Relaxed point defects in SiAl6Zn3P4Se8 (I-4)

Each is one defect in a periodic cell, named by the atoms that it adds and removes. Nearby atoms may have rearranged, and its site needn't be the most stable one. Unless it was free, the lattice is the bulk crystal's, which may come from another functional.

Se in place of one Al atom (Al23P16Se33Si4Zn12, charge +3), loosely relaxed in r2SCAN:
88
Lattice="0 10.9606 0 10.9606 5.4803 0 2.7401 -2.7401 -16.3682" pbc="T T T"
Si 8.304 2.686 -16.316
Al 11.023 5.376 -16.325
Al 5.439 5.557 -16.336
Si 8.164 8.244 -16.335
P 4.078 -1.426 -15.066
P 6.881 1.419 -15.077
P 4.099 4.051 -15.074
P 12.353 6.906 -15.082
P 9.564 9.53 -15.078
P 12.378 12.38 -15.065
P 9.57 4.044 -15.018
P 6.877 6.909 -15.032
Zn 2.732 -0.017 -13.746
Al 5.492 2.738 -13.663
Zn 2.758 5.481 -13.738
Zn 8.219 5.482 -13.711
Al 10.952 8.212 -13.675
Zn 8.224 10.948 -13.733
Al 10.994 2.717 -13.648
Al 5.467 8.238 -13.649
Se 4.175 1.316 -12.252
Se 12.23 9.659 -12.261
Se 6.764 4.173 -12.226
Se 12.237 4.182 -12.232
Se 4.203 6.795 -12.225
Se 9.686 6.787 -12.23
Se 6.753 9.667 -12.228
Se 9.697 12.253 -12.232
Al 2.699 2.736 -10.955
Al 8.214 8.218 -10.954
Al 8.256 2.751 -10.949
Al 2.743 8.239 -10.949
Se 6.838 1.317 -9.66
Se 4.106 4.193 -9.677
Se 9.656 4.195 -9.609
Se 6.825 6.761 -9.648
Se 12.249 6.783 -9.622
Se 4.13 9.694 -9.642
Se 9.602 9.663 -9.632
Se 12.303 12.283 -9.629
Al 2.753 0.061 -8.205
Zn 5.469 2.76 -8.246
Al 2.725 5.469 -8.199
Al 8.2 5.454 -8.193
Zn 5.479 8.227 -8.214
Al 8.215 10.977 -8.19
Zn 10.924 8.264 -8.14
Zn 10.977 13.669 -8.136
Se 4.001 1.488 -6.757
Se 4.05 6.86 -6.754
Se 6.932 4.046 -6.739
Se 1.443 4.091 -6.712
Se 9.444 6.844 -6.651
Se 1.498 9.634 -6.656
Se 6.891 9.594 -6.744
Se 9.503 12.361 -6.706
Al 5.492 5.456 -5.485
Al 5.422 11.011 -5.507
Al 10.957 10.966 -5.419
Al 10.951 5.5 -5.331
Se 3.798 9.543 -4.394
Se 7.063 6.966 -4.258
Se 1.428 1.527 -4.144
Se 9.53 3.975 -4.138
Se 4.091 4.063 -4.122
Se 1.427 6.954 -4.145
Se 9.54 9.488 -4.146
Se 6.866 12.364 -4.13
Al 5.486 2.733 -2.695
Zn 2.723 5.492 -2.677
Al 10.973 8.255 -2.68
Zn 8.242 10.943 -2.68
Zn 2.696 10.981 -2.671
Al 10.952 13.667 -2.68
Zn 8.271 5.452 -2.637
Se 5.47 8.207 -2.572
P 6.821 4.134 -1.332
P 1.349 4.158 -1.312
P 9.677 6.806 -1.328
P 1.309 9.62 -1.34
P 4.156 12.279 -1.343
P 9.629 12.27 -1.31
P 4.147 6.78 -1.23
P 6.855 9.613 -1.241
Al 2.739 2.721 -0.009
Si 0.012 5.475 -0.01
Si 0.015 10.95 -0.002
Al 8.241 13.699 0

Se in place of one Al atom (Al23P16Se33Si4Zn12, charge +1), relaxed in r2SCAN:
88
Lattice="0 10.9606 0 10.9606 5.4803 0 2.7401 -2.7401 -16.3682" pbc="T T T"
Si 8.262 2.691 -16.358
Si 13.659 2.79 -16.358
P 4.075 -1.414 -15.062
P 6.887 1.412 -15.064
P 9.562 4.042 -15.061
P 12.34 6.882 -15.053
P 12.361 12.401 -15.06
P 3.98 3.965 -14.976
P 6.995 7.007 -14.964
P 9.585 9.565 -15.048
Zn 2.734 -0.004 -13.734
Al 5.514 2.709 -13.656
Al 10.96 2.74 -13.662
Zn 8.261 5.45 -13.71
Zn 2.714 5.52 -13.713
Al 10.963 8.223 -13.674
Al 5.454 8.255 -13.654
Zn 8.227 10.965 -13.729
Se 4.206 1.304 -12.234
Se 6.751 4.179 -12.239
Se 12.238 4.169 -12.231
Se 4.214 6.789 -12.233
Se 9.703 6.796 -12.222
Se 6.754 9.666 -12.228
Se 12.229 9.655 -12.231
Se 9.685 12.274 -12.227
Al 2.743 2.746 -10.958
Al 8.22 2.743 -10.952
Al 2.739 8.221 -10.951
Al 8.221 8.223 -10.955
Se 12.312 6.786 -9.65
Se 6.83 1.304 -9.639
Se 4.133 4.186 -9.646
Se 9.605 4.188 -9.642
Se 6.836 6.779 -9.643
Se 4.128 9.664 -9.64
Se 9.613 9.66 -9.643
Se 12.314 12.258 -9.64
Al 2.735 0.005 -8.189
Zn 5.48 2.748 -8.178
Al 2.744 5.481 -8.185
Al 8.219 5.483 -8.179
Zn 5.479 8.22 -8.184
Zn 10.959 8.219 -8.18
Al 8.221 10.961 -8.188
Zn 10.961 13.705 -8.187
Se 4.04 1.386 -6.73
Se 1.441 4.095 -6.728
Se 6.927 4.091 -6.719
Se 4.029 6.881 -6.726
Se 9.514 6.874 -6.72
Se 1.451 9.564 -6.73
Se 6.918 9.574 -6.73
Se 9.523 12.351 -6.73
Al 5.476 5.487 -5.424
Al 10.966 5.477 -5.428
Al 5.481 10.962 -5.413
Al 10.959 10.96 -5.415
Se 1.421 1.471 -4.144
Se 4.061 4.009 -4.144
Se 9.531 4.021 -4.143
Se 6.91 6.946 -4.14
Se 1.438 6.954 -4.14
Se 4.042 9.492 -4.134
Se 9.528 9.494 -4.142
Se 6.913 12.43 -4.146
Al 5.491 2.74 -2.703
Zn 2.701 5.443 -2.663
Al 10.951 8.22 -2.703
Al 5.506 8.254 -2.712
Zn 2.775 11 -2.656
Al 10.93 13.667 -2.717
Zn 8.221 5.484 -2.637
Zn 8.219 10.964 -2.649
P 4.253 6.708 -1.402
P 1.22 9.726 -1.403
P 1.309 4.125 -1.313
P 6.827 4.118 -1.321
P 9.616 6.845 -1.319
P 6.794 9.641 -1.31
P 4.174 12.316 -1.31
P 9.646 12.283 -1.309
Al 2.739 2.739 -0.002
Se 2.731 8.211 -0.001
Al 8.192 8.224 -0.003
Si 10.921 10.908 -0.017
Si 5.523 11.016 -0.01
Al 8.247 13.701 -0.001

Se in place of one Al atom (Al23P16Se33Si4Zn12, charge +2, atomic moments summing to 0.5 μB), relaxed in r2SCAN:
88
Lattice="0 10.9606 0 10.9606 5.4803 0 2.7401 -2.7401 -16.3682" pbc="T T T"
Se 5.476 5.478 -16.362
Si 8.26 2.704 -16.346
Si 13.663 2.775 -16.348
P 4.071 -1.418 -15.066
P 6.889 1.418 -15.067
P 9.571 4.047 -15.063
P 12.353 12.394 -15.062
P 3.999 3.985 -14.963
P 12.353 6.89 -15.049
P 6.974 6.983 -14.954
P 9.571 9.556 -15.046
Zn 2.728 -0.012 -13.725
Al 10.961 2.74 -13.65
Zn 8.255 5.417 -13.7
Zn 2.717 5.547 -13.701
Al 10.962 8.222 -13.675
Zn 8.234 10.975 -13.723
Al 5.55 2.715 -13.638
Al 5.414 8.247 -13.637
Se 4.197 1.327 -12.254
Se 6.762 9.641 -12.253
Se 6.755 4.184 -12.212
Se 12.231 4.175 -12.225
Se 4.209 6.782 -12.206
Se 9.682 6.796 -12.242
Se 12.246 9.652 -12.248
Se 9.689 12.271 -12.22
Al 8.232 2.741 -10.93
Al 2.743 2.751 -10.936
Al 2.728 8.227 -10.932
Al 8.216 8.215 -10.937
Se 6.827 1.292 -9.652
Se 4.134 9.677 -9.654
Se 9.612 9.666 -9.651
Se 4.139 4.19 -9.638
Se 9.619 4.194 -9.638
Se 6.825 6.774 -9.637
Se 12.305 6.782 -9.649
Se 12.3 12.253 -9.643
Al 2.741 0.011 -8.192
Zn 5.486 2.74 -8.182
Al 2.734 5.479 -8.186
Al 8.22 5.482 -8.179
Zn 5.475 8.228 -8.187
Zn 10.953 8.224 -8.185
Al 8.219 10.961 -8.19
Zn 10.958 13.701 -8.182
Se 4.031 1.407 -6.728
Se 1.447 4.077 -6.727
Se 6.924 4.093 -6.717
Se 4.034 6.871 -6.732
Se 9.516 6.873 -6.718
Se 1.448 9.575 -6.734
Se 6.925 9.567 -6.732
Se 9.512 12.354 -6.728
Al 5.472 5.484 -5.425
Al 10.971 5.481 -5.427
Al 10.953 10.948 -5.44
Al 5.488 10.976 -5.442
Se 1.439 6.947 -4.17
Se 4.045 9.494 -4.171
Se 1.438 1.455 -4.122
Se 4.045 4.023 -4.126
Se 9.549 4.021 -4.117
Se 6.894 6.942 -4.113
Se 9.528 9.49 -4.146
Se 6.913 12.433 -4.148
Al 5.487 2.74 -2.712
Zn 2.671 5.455 -2.672
Al 10.954 8.221 -2.712
Al 5.503 8.296 -2.731
Zn 2.818 10.985 -2.67
Zn 8.222 10.965 -2.662
Al 10.937 13.626 -2.735
Zn 8.221 5.482 -2.631
P 4.221 6.748 -1.411
P 1.258 9.693 -1.416
P 1.309 4.126 -1.311
P 6.805 4.133 -1.326
P 9.637 6.83 -1.324
P 6.805 9.637 -1.307
P 4.174 12.316 -1.307
P 9.639 12.288 -1.305
Al 2.739 2.74 0
Al 8.215 8.221 -0.005
Si 10.921 10.911 -0.028
Si 5.524 11.012 -0.024
Al 8.226 13.704 -0.003

P in place of one Zn atom (Al24P17Se32Si4Zn11, charge +3), relaxed in r2SCAN:
88
Lattice="0 10.9606 0 10.9606 5.4803 0 2.7401 -2.7401 -16.3682" pbc="T T T"
Si 8.223 8.218 -16.356
P 6.957 1.392 -15.056
P 9.49 4.085 -15.06
P 4.052 -1.346 -15.038
P 4.088 4.06 -15.043
P 12.391 6.825 -15.039
P 6.835 6.952 -15.047
P 9.61 9.485 -15.048
P 12.355 12.382 -15.047
P 2.741 0 -13.817
Al 5.554 2.741 -13.776
Al 10.887 2.736 -13.775
Zn 2.738 5.48 -13.724
Zn 8.144 5.501 -13.714
Zn 8.315 10.941 -13.712
Al 10.921 8.176 -13.585
Al 5.522 8.261 -13.585
Se 4.114 1.153 -12.379
Se 12.325 4.324 -12.379
Se 6.69 4.12 -12.215
Se 9.647 6.747 -12.194
Se 4.204 6.817 -12.232
Se 12.233 9.626 -12.234
Se 6.802 9.696 -12.202
Se 9.757 12.323 -12.205
Al 2.616 2.733 -10.858
Al 8.219 2.74 -10.93
Al 2.858 8.231 -10.859
Al 8.221 8.221 -10.899
Se 6.805 1.299 -9.662
Se 4.121 4.139 -9.687
Se 9.633 4.185 -9.668
Se 12.316 12.303 -9.691
Se 12.264 6.718 -9.607
Se 6.821 6.764 -9.641
Se 4.175 9.731 -9.613
Se 9.621 9.677 -9.637
Zn 5.486 2.741 -8.161
Al 2.739 5.486 -8.21
Al 8.231 5.48 -8.182
Zn 5.504 8.217 -8.156
Al 8.208 10.962 -8.181
Zn 10.953 13.707 -8.167
Al 2.74 0.002 -8.118
Zn 10.932 8.228 -8.145
Se 4.046 1.406 -6.701
Se 1.44 4.114 -6.748
Se 6.933 4.085 -6.732
Se 4.037 6.861 -6.75
Se 9.513 6.857 -6.71
Se 1.445 9.546 -6.705
Se 6.924 9.579 -6.715
Se 9.506 12.364 -6.736
Al 5.485 5.477 -5.416
Al 10.96 5.464 -5.396
Al 5.484 10.963 -5.384
Al 10.959 10.983 -5.415
Se 1.434 1.468 -4.143
Se 4.047 4.017 -4.137
Se 9.528 3.987 -4.126
Se 1.436 6.97 -4.136
Se 6.914 6.95 -4.142
Se 4.053 9.488 -4.116
Se 9.535 9.496 -4.149
Se 6.916 12.431 -4.111
Al 5.471 2.744 -2.697
Zn 2.758 5.51 -2.665
Zn 8.196 5.451 -2.67
Al 5.492 8.215 -2.695
Al 10.961 8.221 -2.728
Al 10.965 13.697 -2.685
Zn 2.737 10.969 -2.648
Zn 8.235 10.952 -2.648
P 1.335 4.14 -1.338
P 6.804 4.125 -1.309
P 4.158 6.832 -1.307
P 9.624 6.816 -1.343
P 6.811 9.632 -1.298
P 1.313 9.654 -1.287
P 4.156 12.288 -1.294
P 9.655 12.268 -1.283
Al 2.801 2.818 -0.044
Si 0.086 5.494 -0.034
Si 5.482 5.478 -0.036
Si 10.879 5.466 -0.037
Al 8.163 8.142 -0.046
Al 2.741 8.239 -0.002
Al 8.221 13.681 -0.002

P in place of one Zn atom (Al24P17Se32Si4Zn11, charge +2, atomic moments summing to 0.6 μB), relaxed in r2SCAN:
88
Lattice="0 10.9606 0 10.9606 5.4803 0 2.7401 -2.7401 -16.3682" pbc="T T T"
Si 8.229 8.232 -16.355
P 4.07 -1.297 -15.064
P 6.955 1.407 -15.075
P 4.104 4.082 -15.074
P 12.442 6.899 -15.104
P 9.614 9.505 -15.059
P 9.537 4.069 -15.031
P 6.836 6.971 -15.045
P 12.352 12.401 -15.037
P 2.728 0.061 -13.86
Al 5.559 2.765 -13.788
Zn 2.748 5.483 -13.752
Al 10.906 2.709 -13.664
Zn 8.161 5.502 -13.743
Zn 8.266 10.921 -13.727
Al 10.953 8.187 -13.627
Al 5.476 8.274 -13.598
Se 4.141 1.224 -12.424
Se 6.711 4.135 -12.227
Se 4.19 6.806 -12.24
Se 9.67 6.756 -12.229
Se 12.25 9.63 -12.249
Se 6.783 9.673 -12.201
Se 9.682 12.242 -12.208
Se 12.123 4.096 -12.109
Al 2.653 2.727 -10.896
Al 8.204 2.717 -10.948
Al 2.736 8.171 -10.886
Al 8.226 8.206 -10.925
Se 4.131 4.13 -9.675
Se 6.798 1.291 -9.647
Se 9.599 4.153 -9.643
Se 12.282 6.737 -9.621
Se 6.823 6.762 -9.644
Se 4.124 9.657 -9.642
Se 9.613 9.656 -9.636
Se 12.297 12.214 -9.618
Al 2.748 -0.017 -8.157
Zn 5.484 2.732 -8.155
Al 2.744 5.442 -8.176
Al 8.217 5.473 -8.178
Zn 5.491 8.219 -8.175
Zn 10.943 8.226 -8.156
Al 8.207 10.95 -8.183
Zn 10.953 13.691 -8.165
Se 4.034 1.387 -6.712
Se 1.447 4.075 -6.709
Se 6.929 4.082 -6.722
Se 4.039 6.851 -6.744
Se 9.512 6.862 -6.722
Se 1.445 9.554 -6.72
Se 6.921 9.564 -6.72
Se 9.5 12.346 -6.727
Al 5.486 5.481 -5.411
Al 10.965 5.476 -5.414
Al 5.484 10.959 -5.399
Al 10.965 10.976 -5.413
Se 1.434 1.465 -4.139
Se 4.061 4.023 -4.13
Se 9.538 4.012 -4.137
Se 1.432 6.974 -4.133
Se 6.914 6.951 -4.136
Se 4.066 9.497 -4.107
Se 9.538 9.504 -4.137
Se 6.911 12.423 -4.117
Al 5.488 2.751 -2.691
Zn 2.772 5.524 -2.659
Zn 8.217 5.469 -2.661
Al 5.506 8.225 -2.682
Al 10.971 8.231 -2.719
Al 10.972 13.732 -2.687
Zn 2.747 10.98 -2.638
Zn 8.237 10.96 -2.636
P 1.346 4.161 -1.356
P 6.816 4.143 -1.313
P 4.178 6.843 -1.299
P 9.634 6.835 -1.336
P 6.821 9.633 -1.281
P 1.315 9.676 -1.277
P 4.173 12.303 -1.301
P 9.657 12.312 -1.31
Al 2.802 2.825 -0.056
Si 0.088 5.534 -0.07
Si 5.508 5.494 -0.021
Si 10.888 5.498 -0.014
Al 8.193 8.161 -0.016
Al 2.756 8.262 -0.008
Al 8.233 13.709 -0.002

Zn in place of one Se atom (Al24P16Se31Si4Zn13, charge +2), loosely relaxed in r2SCAN:
88
Lattice="0 10.9606 0 10.9606 5.4803 0 2.7401 -2.7401 -16.3682" pbc="T T T"
Al 5.46 5.466 -16.356
Si 8.198 8.209 -16.364
Si 13.673 8.217 -16.366
Al 10.938 10.95 -16.347
P 4.058 -1.432 -15.063
P 6.859 1.409 -15.07
P 12.316 6.914 -15.066
P 4.05 4.048 -15.033
P 9.549 4.041 -15.043
P 6.87 6.891 -15.045
P 9.519 9.525 -15.03
P 12.346 12.378 -15.039
Zn 2.666 -0.031 -13.814
Zn 8.216 11.004 -13.751
Al 5.489 2.736 -13.71
Al 10.947 2.725 -13.664
Zn 2.72 5.49 -13.718
Zn 8.207 5.462 -13.743
Al 5.443 8.195 -13.71
Al 10.932 8.221 -13.663
Se 4.117 1.313 -12.243
Se 6.707 4.151 -12.227
Se 12.199 4.222 -12.233
Se 4.214 6.83 -12.194
Se 9.643 6.795 -12.214
Se 6.675 9.64 -12.167
Se 12.189 9.682 -12.219
Se 9.67 12.241 -12.202
Al 8.147 2.682 -11.009
Al 2.669 2.788 -10.952
Al 2.836 8.4 -11.005
Al 8.221 8.206 -10.916
Zn 4.761 10.47 -10.466
Se 9.533 4.087 -9.657
Se 4.12 4.175 -9.651
Se 12.29 6.751 -9.691
Se 6.724 1.22 -9.6
Se 6.821 6.726 -9.637
Se 9.614 9.65 -9.622
Se 12.476 12.423 -9.639
Al 2.777 -0.009 -8.304
Al 8.23 5.406 -8.164
Al 2.764 5.501 -8.188
Zn 10.979 8.194 -8.152
Al 8.245 10.937 -8.156
Zn 10.957 13.69 -8.193
Zn 5.432 2.787 -8.127
Zn 5.816 7.907 -7.842
Se 4.038 1.318 -6.782
Se 1.446 4.116 -6.752
Se 1.506 9.549 -6.821
Se 6.903 4.072 -6.689
Se 9.54 6.815 -6.744
Se 4.032 6.868 -6.664
Se 6.943 9.608 -6.666
Se 9.527 12.35 -6.734
Al 11.023 5.456 -5.418
Al 10.957 10.952 -5.38
Al 5.468 5.443 -5.321
Al 5.443 10.953 -5.328
Se 9.562 4 -4.171
Se 1.445 1.46 -4.137
Se 4.022 3.969 -4.12
Se 1.427 6.939 -4.129
Se 6.902 6.934 -4.117
Se 4.018 9.463 -4.124
Se 9.525 9.478 -4.136
Se 6.899 12.425 -4.128
Al 5.47 2.723 -2.665
Al 5.462 8.207 -2.67
Al 10.952 8.201 -2.691
Al 10.946 13.686 -2.686
Zn 2.724 5.465 -2.612
Zn 8.239 5.453 -2.637
Zn 2.72 10.943 -2.608
Zn 8.211 10.943 -2.615
P 1.289 4.134 -1.304
P 6.798 4.129 -1.309
P 4.147 6.806 -1.295
P 9.633 6.805 -1.31
P 1.296 9.601 -1.3
P 6.776 9.611 -1.302
P 4.144 12.286 -1.3
P 9.619 12.299 -1.301
Al 2.713 2.729 -0.013
Si 5.479 5.47 -0.003
Al 8.198 8.205 -0.006
Si 10.939 16.423 -0.001

Zn in place of one Se atom (Al24P16Se31Si4Zn13, charge -2), loosely relaxed in r2SCAN:
88
Lattice="0 10.9606 0 10.9606 5.4803 0 2.7401 -2.7401 -16.3682" pbc="T T T"
Si 8.222 8.216 -16.359
Al 5.475 0.014 -16.299
Si 2.78 2.713 -16.313
Al 5.497 5.419 -16.34
Al 11.023 5.477 -16.35
P 4.023 -1.442 -15.08
P 6.958 1.462 -15.129
P 9.599 4.042 -15.096
P 6.879 6.906 -15.056
P 9.59 9.515 -15.055
P 12.386 12.339 -15.063
P 4.154 3.983 -15.007
P 12.42 6.858 -15.024
Zn 8.282 5.5 -13.782
Zn 8.212 10.961 -13.798
Al 10.945 2.682 -13.708
Zn 2.769 5.41 -13.747
Al 5.433 8.236 -13.707
Al 11.037 8.224 -13.675
Zn 2.811 -0.059 -13.616
Al 5.596 2.611 -13.586
Se 6.826 4.267 -12.275
Se 6.722 9.674 -12.268
Zn 4.274 1.163 -12.231
Se 12.116 4.125 -12.246
Se 4.179 6.82 -12.227
Se 9.707 6.83 -12.241
Se 12.3 9.607 -12.21
Se 9.64 12.249 -12.238
Al 8.196 2.789 -11.02
Al 8.21 8.249 -11.005
Al 2.682 8.255 -11.01
Al 2.841 2.578 -10.919
Se 6.775 1.36 -9.684
Se 4.067 9.723 -9.68
Se 4.066 4.248 -9.578
Se 9.568 4.195 -9.618
Se 6.829 6.819 -9.64
Se 9.569 9.697 -9.643
Se 12.297 12.296 -9.619
Se 12.202 6.831 -9.527
Al 2.675 0.041 -8.184
Zn 5.428 2.807 -8.201
Al 8.192 5.507 -8.171
Zn 5.424 8.257 -8.222
Al 8.166 11.01 -8.226
Zn 10.932 13.725 -8.182
Al 2.713 5.529 -8.145
Zn 10.874 8.267 -8.123
Se 6.886 9.605 -6.764
Se 4.037 1.392 -6.731
Se 1.402 4.123 -6.701
Se 6.892 4.118 -6.716
Se 4.032 6.916 -6.691
Se 9.476 6.863 -6.663
Se 1.429 9.574 -6.712
Se 9.485 12.356 -6.735
Al 5.473 5.511 -5.38
Al 10.965 5.48 -5.38
Al 5.471 10.976 -5.397
Al 10.92 10.965 -5.389
Se 1.437 1.46 -4.114
Se 4.065 4.015 -4.125
Se 9.568 3.982 -4.135
Se 1.425 6.915 -4.145
Se 6.915 6.956 -4.115
Se 4.066 9.505 -4.123
Se 9.528 9.479 -4.112
Se 6.912 12.409 -4.112
Al 5.489 2.734 -2.668
Al 5.488 8.234 -2.666
Al 10.977 8.216 -2.657
Al 10.987 13.652 -2.674
Zn 2.75 5.473 -2.6
Zn 8.274 5.472 -2.643
Zn 2.749 10.945 -2.584
Zn 8.233 10.943 -2.581
P 6.876 4.112 -1.357
P 1.337 4.131 -1.291
P 4.191 6.816 -1.318
P 9.667 6.804 -1.31
P 1.357 9.534 -1.326
P 6.804 9.61 -1.28
P 4.156 12.316 -1.281
P 9.679 12.265 -1.281
Si 5.55 5.461 -0.061
Si 0.035 10.905 -0.03
Al 8.249 13.673 -0.003

Zn in place of one Se atom (Al24P16Se31Si4Zn13, charge +1, atomic moments summing to 0.4 μB), loosely relaxed in r2SCAN:
88
Lattice="0 10.9606 0 10.9606 5.4803 0 2.7401 -2.7401 -16.3682" pbc="T T T"
Si 8.203 2.72 -16.363
Al 5.458 5.45 -16.352
Al 10.932 10.941 -16.358
Si 13.675 13.679 -16.366
P 4.056 -1.446 -15.056
P 6.856 1.391 -15.056
P 6.877 6.88 -15.062
P 12.323 6.896 -15.068
P 12.335 12.363 -15.057
P 4.055 4.005 -15.048
P 9.532 4.032 -15.049
P 9.524 9.516 -15.04
Zn 2.663 -0.047 -13.788
Zn 2.705 5.439 -13.771
Al 5.47 2.695 -13.676
Al 10.927 2.706 -13.681
Zn 8.202 5.456 -13.735
Al 5.46 8.176 -13.709
Al 10.934 8.205 -13.671
Zn 8.196 10.954 -13.727
Se 12.182 4.168 -12.263
Se 4.229 6.707 -12.302
Se 4.111 1.269 -12.202
Se 6.718 4.128 -12.23
Se 9.653 6.783 -12.214
Se 6.665 9.631 -12.177
Se 12.192 9.661 -12.232
Se 9.662 12.231 -12.212
Al 2.893 8.316 -11.116
Al 8.172 2.689 -10.98
Al 2.668 2.77 -10.937
Al 8.216 8.225 -10.948
Zn 4.377 10.288 -10.293
Se 9.566 4.123 -9.658
Se 12.484 12.408 -9.675
Se 6.756 1.253 -9.608
Se 4.129 4.166 -9.645
Se 6.822 6.754 -9.639
Se 12.293 6.776 -9.639
Se 9.6 9.665 -9.631
Al 2.892 0.089 -8.239
Al 8.242 5.435 -8.173
Al 2.767 5.514 -8.213
Zn 10.969 8.224 -8.166
Al 8.253 10.99 -8.175
Zn 11.035 13.732 -8.214
Zn 5.451 2.757 -8.121
Zn 5.805 7.968 -7.863
Se 1.449 4.138 -6.757
Se 1.534 9.61 -6.807
Se 9.562 12.389 -6.757
Se 6.916 4.096 -6.703
Se 9.537 6.844 -6.737
Se 4.04 6.883 -6.682
Se 6.936 9.662 -6.676
Se 4.025 1.462 -6.633
Al 11.022 5.464 -5.429
Al 10.964 10.977 -5.401
Al 5.478 5.463 -5.343
Al 5.447 11.008 -5.325
Se 9.564 4.012 -4.16
Se 1.436 1.463 -4.125
Se 4.032 4.008 -4.108
Se 6.907 6.944 -4.114
Se 1.429 6.952 -4.127
Se 4.037 9.485 -4.124
Se 9.534 9.496 -4.149
Se 6.924 12.44 -4.101
Al 5.465 2.731 -2.666
Al 5.462 8.21 -2.672
Al 10.942 8.202 -2.695
Al 10.947 13.69 -2.683
Zn 2.71 5.475 -2.606
Zn 8.23 5.452 -2.629
Zn 2.716 10.938 -2.605
Zn 8.221 10.937 -2.611
P 1.292 4.116 -1.31
P 6.786 4.128 -1.305
P 4.146 6.803 -1.297
P 9.628 6.805 -1.308
P 1.297 9.595 -1.291
P 6.784 9.604 -1.306
P 4.145 12.282 -1.303
P 9.627 12.292 -1.301
Al 2.712 2.715 -0.003
Al 8.192 8.194 0.001
Si 5.464 10.941 -0.001
Si 10.936 10.934 -0.007

Zn in place of one Se atom (Al24P16Se31Si4Zn13, charge -1, atomic moments summing to 0.4 μB), loosely relaxed in r2SCAN:
88
Lattice="0 10.9606 0 10.9606 5.4803 0 2.7401 -2.7401 -16.3682" pbc="T T T"
Al 5.508 0 -16.351
Si 8.241 8.216 -16.357
Al 10.993 10.949 -16.365
Si 2.778 2.732 -16.335
Al 5.502 5.44 -16.343
Al 11.013 5.48 -16.347
P 6.984 1.428 -15.154
P 4.082 -1.446 -15.083
P 9.602 4.044 -15.082
P 6.897 6.9 -15.057
P 9.599 9.519 -15.054
P 4.143 3.998 -15.025
P 12.415 6.885 -15.026
P 12.397 12.349 -15.044
Zn 8.252 5.467 -13.764
Zn 8.24 10.961 -13.782
Zn 2.796 -0.046 -13.716
Al 5.57 2.566 -13.691
Al 10.964 2.705 -13.691
Zn 2.772 5.411 -13.721
Al 5.469 8.216 -13.695
Al 11.011 8.221 -13.657
Se 6.768 4.185 -12.296
Se 6.733 9.682 -12.267
Zn 4.237 1.24 -12.167
Se 12.188 4.161 -12.249
Se 4.198 6.812 -12.223
Se 9.681 6.815 -12.237
Se 12.272 9.611 -12.198
Se 9.666 12.267 -12.229
Al 8.191 2.778 -11.006
Al 2.705 8.239 -10.986
Al 8.204 8.245 -10.983
Al 2.731 2.582 -10.847
Se 6.768 1.347 -9.685
Se 4.071 9.728 -9.674
Se 4.047 4.217 -9.584
Se 9.569 4.193 -9.632
Se 6.817 6.805 -9.646
Se 9.571 9.692 -9.636
Se 12.296 12.29 -9.627
Se 12.152 6.797 -9.492
Al 2.669 0.024 -8.163
Zn 5.426 2.792 -8.192
Al 8.191 5.499 -8.176
Zn 5.436 8.256 -8.219
Al 8.164 11.003 -8.22
Zn 10.931 13.722 -8.185
Al 2.711 5.524 -8.145
Zn 10.861 8.273 -8.088
Se 6.889 9.599 -6.758
Se 4.028 1.388 -6.727
Se 1.403 4.129 -6.692
Se 6.893 4.107 -6.722
Se 4.034 6.914 -6.701
Se 9.456 6.859 -6.656
Se 1.424 9.555 -6.7
Se 9.482 12.361 -6.738
Al 5.476 5.507 -5.39
Al 10.96 5.48 -5.387
Al 5.47 10.972 -5.397
Al 10.923 10.982 -5.386
Se 1.439 1.459 -4.12
Se 4.067 4.018 -4.123
Se 9.558 3.987 -4.14
Se 1.431 6.933 -4.132
Se 6.917 6.955 -4.119
Se 4.061 9.498 -4.124
Se 9.532 9.486 -4.114
Se 6.924 12.412 -4.129
Al 5.507 2.738 -2.686
Zn 8.281 5.481 -2.651
Al 5.493 8.233 -2.676
Al 10.982 8.22 -2.67
Al 10.979 13.678 -2.678
Zn 2.753 5.478 -2.605
Zn 2.752 10.95 -2.597
Zn 8.234 10.954 -2.596
P 6.879 4.127 -1.359
P 1.338 4.133 -1.294
P 4.196 6.82 -1.316
P 9.675 6.809 -1.303
P 1.344 9.572 -1.312
P 6.817 9.611 -1.288
P 4.188 12.298 -1.307
P 9.674 12.283 -1.29
Si 5.56 5.469 -0.062
Si 0.03 10.92 -0.008
